Relaxed structures: HfTiBr6

One point defect at a time was put into HfTiBr6: Br vacancy; Hf interstitial; H interstitial. The perfect cell has 24 atoms. Its lattice was held, and the atoms relaxed.

HfTiBr6 (P-31m), spin-polarized, relaxed in r2SCAN+D3(BJ):
{"group": "P-31m", "cell": {"a": 6.672, "c": 6.157}, "sites": [["Br", "6k", 0, 0.318, 0.2531], ["Hf", "1a", 0, 0, 0], ["Ti", "1b", 0, 0, 0.5]]}

HfTiBr6 (P-31m), spin-polarized, relaxed in rVV10:
{"group": "P-31m", "cell": {"a": 6.645, "c": 6.131}, "sites": [["Br", "6k", 0, 0.3253, 0.2545], ["Hf", "1a", 0, 0, 0], ["Ti", "1b", 0, 0, 0.5]]}

A neutral Br vacancy in HfTiBr6 (P-31m), 24-atom cell, spin-polarized, relaxed in r2SCAN+D3(BJ):
23
Lattice="3.336 -5.7781 -6.1575 -6.6719 0 -6.1575 3.336 5.7781 -6.1575" pbc="T T T"
Ti -0.104 0 -15.357
Br 4.403 0 -13.988
Br 1.093 -1.82 -13.943
Br -2.179 0 -13.854
Br 1.093 1.82 -13.943
Br -2.253 -4.01 -13.759
Br -2.253 4.01 -13.759
Hf 6.383 0 -12.42
Hf -0.001 0 -12.314
Br -1.026 -1.882 -10.811
Br 2.167 0 -10.81
Br -1.026 1.882 -10.811
Ti 0.034 0 -9.306
Br 1.093 -1.829 -7.656
Br -2.074 0 -7.675
Br 1.093 1.829 -7.656
Hf 0.039 0 -6.132
Br 2.32 -3.896 -4.641
Br -1.034 -1.837 -4.565
Br -1.034 1.837 -4.565
Br 2.32 3.896 -4.641
Br 2.13 0 -4.516
Ti -0.009 0 -3.039

A neutral Br vacancy in HfTiBr6 (P-31m), 24-atom cell, spin-polarized, relaxed in rVV10:
23
Lattice="3.3225 -5.7548 -6.1308 -6.645 0 -6.1308 3.3225 5.7548 -6.1308" pbc="T T T"
Ti -0.132 0 -15.276
Br 1.108 -1.832 -13.891
Br 4.35 0 -13.935
Br 1.108 1.832 -13.891
Br -2.219 0 -13.77
Br -2.2 -3.95 -13.698
Br -2.2 3.95 -13.698
Hf 6.381 0 -12.378
Hf -0.006 0 -12.228
Br -1.031 -1.92 -10.723
Br 2.196 0 -10.729
Br -1.031 1.92 -10.723
Ti 0.025 0 -9.266
Br 1.104 -1.852 -7.67
Br -2.105 0 -7.688
Br 1.104 1.852 -7.67
Hf 0.032 0 -6.079
Br 2.287 -3.845 -4.595
Br -1.055 -1.889 -4.564
Br -1.055 1.889 -4.564
Br 2.287 3.845 -4.595
Br 2.186 0 -4.522
Ti -0.003 0 -3.053

A neutral Hf interstitial in HfTiBr6 (P-31m), 24-atom cell, spin-polarized, relaxed in r2SCAN+D3(BJ):
{"group": "R32", "cell": {"a": 11.556, "c": 18.472}, "sites": [["Br", "18f", 0.093, 0.2217, 0.7539], ["Br", "18f", 0.0951, 0.5442, 0.7489], ["Br", "18f", 0.0998, 0.8804, 0.4135], ["Hf", "3b", 0, 0, 0.5], ["Hf", "9e", 0, 0.3192, 0.5], ["Ti", "9d", 0, 0.3362, 0]]}

A neutral Hf interstitial in HfTiBr6 (P-31m), 24-atom cell, spin-polarized, relaxed in rVV10 (doubtful):
{"group": "R32", "cell": {"a": 11.51, "c": 18.392}, "sites": [["Br", "18f", 0.0962, 0.8748, 0.4119], ["Br", "18f", 0.0993, 0.2222, 0.7521], ["Br", "18f", 0.1021, 0.5499, 0.7487], ["Hf", "3b", 0, 0, 0.5], ["Hf", "9e", 0, 0.3199, 0.5], ["Ti", "9d", 0, 0.334, 0]]}

A neutral H interstitial in HfTiBr6 (P-31m), 24-atom cell, spin-polarized, relaxed in r2SCAN+D3(BJ):
25
Lattice="3.336 -5.7781 -6.1575 -6.6719 0 -6.1575 3.336 5.7781 -6.1575" pbc="T T T"
Ti -0.138 0.088 -15.261
H -0.753 1.153 -14.018
Br -2.27 -4.045 -13.889
Br 0.97 -1.831 -13.893
Br -2.341 -0.591 -13.908
Br 4.508 -0.132 -13.889
Br 1.552 1.657 -13.908
Br -2.308 3.848 -13.885
Hf -0.156 0.12 -12.471
Br -1.174 1.882 -10.885
Br -1.116 -1.76 -10.803
Br 1.952 0.012 -10.803
Ti -0.095 0.014 -9.192
Br 0.979 -1.847 -7.642
Br -2.205 0 -7.62
Br 0.972 1.834 -7.62
Hf 3.287 5.713 -6.238
Hf -0.066 -0.036 -6.09
Br 2.214 -3.986 -4.611
Br -1.119 -1.892 -4.561
Br 2.067 -0.052 -4.561
Br -4.682 -0.038 -4.598
Br 2.243 3.961 -4.598
Br -1.116 1.783 -4.497
Ti -0.041 -0.079 -3.036

A neutral H interstitial in HfTiBr6 (P-31m), 24-atom cell, spin-polarized, relaxed in rVV10 (doubtful):
25
Lattice="3.3225 -5.7548 -6.1308 -6.645 0 -6.1308 3.3225 5.7548 -6.1308" pbc="T T T"
Ti -0.13 0.075 -15.179
H -0.795 1.228 -13.976
Br -2.245 -4.022 -13.824
Br 0.994 -1.871 -13.818
Br -2.373 -0.604 -13.836
Br 4.477 -0.141 -13.824
Br 1.58 1.678 -13.836
Br -2.289 3.815 -13.819
Hf -0.159 0.126 -12.446
Br -1.19 1.911 -10.774
Br -1.131 -1.81 -10.717
Br 2.003 0 -10.717
Ti -0.096 0.016 -9.229
Br 0.982 -1.851 -7.67
Br -2.221 0.006 -7.654
Br 0.975 1.852 -7.654
Hf -0.073 -0.024 -6.062
Hf 3.271 5.695 -6.1
Br 2.172 -3.911 -4.567
Br -1.142 -1.924 -4.556
Br -4.581 -0.056 -4.554
Br 2.108 -0.048 -4.556
Br 2.209 3.864 -4.554
Br -1.143 1.829 -4.485
Ti -0.042 -0.078 -3.063
